Relaxed point defects in FeGeSi30 (P1)

Each is one defect in a periodic cell, named by the atoms that it adds and removes. Nearby atoms may have rearranged, and its site needn't be the most stable one. Unless it was free, the lattice is the bulk crystal's, which may come from another functional.

One Fe vacancy (FeGe2Si60), relaxed in r2SCAN:
63
Lattice="5.1526 -2.0226 -8.5232 5.155 -8.7595 -0.0009 -1.7128 -26.278 -0.0032" pbc="T T T"
Fe 6.873 -19.546 -8.521
Si 4.893 -29.745 -8.306
Si 3.998 -26.318 -8.299
Si 7.723 -23.25 -7.984
Si 8.52 -21.013 -8.031
Si 5.961 -5.708 -8.039
Si 6.898 -9.385 -7.455
Si 5.969 -33.453 -7.442
Si 3.427 -18.184 -7.439
Si 4.319 -16.001 -7.436
Si 8.896 -10.598 -7.099
Si 5.23 -19.653 -6.986
Ge 7.882 -12.939 -7.011
Ge 4.292 -21.872 -6.936
Si 5.112 -25.6 -6.351
Si 6.017 -23.429 -6.385
Si 8.589 -16.861 -6.399
Si 4.297 -5.886 -6.401
Si 5.862 -29.281 -6.06
Si 6.826 -27.137 -5.865
Si 4.285 -11.793 -5.894
Si 5.165 -9.615 -5.855
Si 2.462 -22.026 -5.381
Si 6.073 -13.25 -5.374
Si 6.846 -33.002 -5.291
Si 5.243 -15.487 -5.312
Si 2.625 -27.914 -4.834
Si 6.014 -19.212 -4.792
Si 3.448 -25.723 -4.706
Si 6.957 -17.05 -4.702
Si 4.3 -29.473 -4.307
Si 2.583 -11.968 -4.281
Si 5.15 -5.401 -4.252
Si 1.717 -14.163 -4.25
Si 3.456 -15.684 -3.753
Si 5.128 -33.215 -3.677
Si 2.553 -17.869 -3.725
Si 6.024 -9.146 -3.714
Si 2.607 -1.889 -3.267
Si 3.327 -21.586 -3.201
Si 4.255 -19.401 -3.198
Si 1.727 -4.081 -3.205
Si 5.125 -23.053 -2.662
Si 4.286 -25.241 -2.573
Si 3.447 -5.605 -2.635
Si 2.749 -7.857 -2.522
Si 5.148 -28.976 -2.14
Si 3.466 -11.503 -2.148
Si 0.882 -18.008 -2.03
Si 4.554 -9.431 -1.901
Si 4.301 -15.254 -1.606
Si 5.135 -13.062 -1.623
Si 0.666 -24.052 -1.455
Si 1.617 -21.824 -1.538
Si 1.684 -27.648 -1.12
Si 5.145 -18.888 -1.076
Si 0.906 -7.96 -1.051
Si 2.522 -25.448 -1.023
Si 3.411 -29.162 -0.559
Si 1.742 -11.625 -0.555
Si 2.547 -31.345 -0.493
Si 0.869 -13.821 -0.527
Si 2.547 -15.432 -0.005
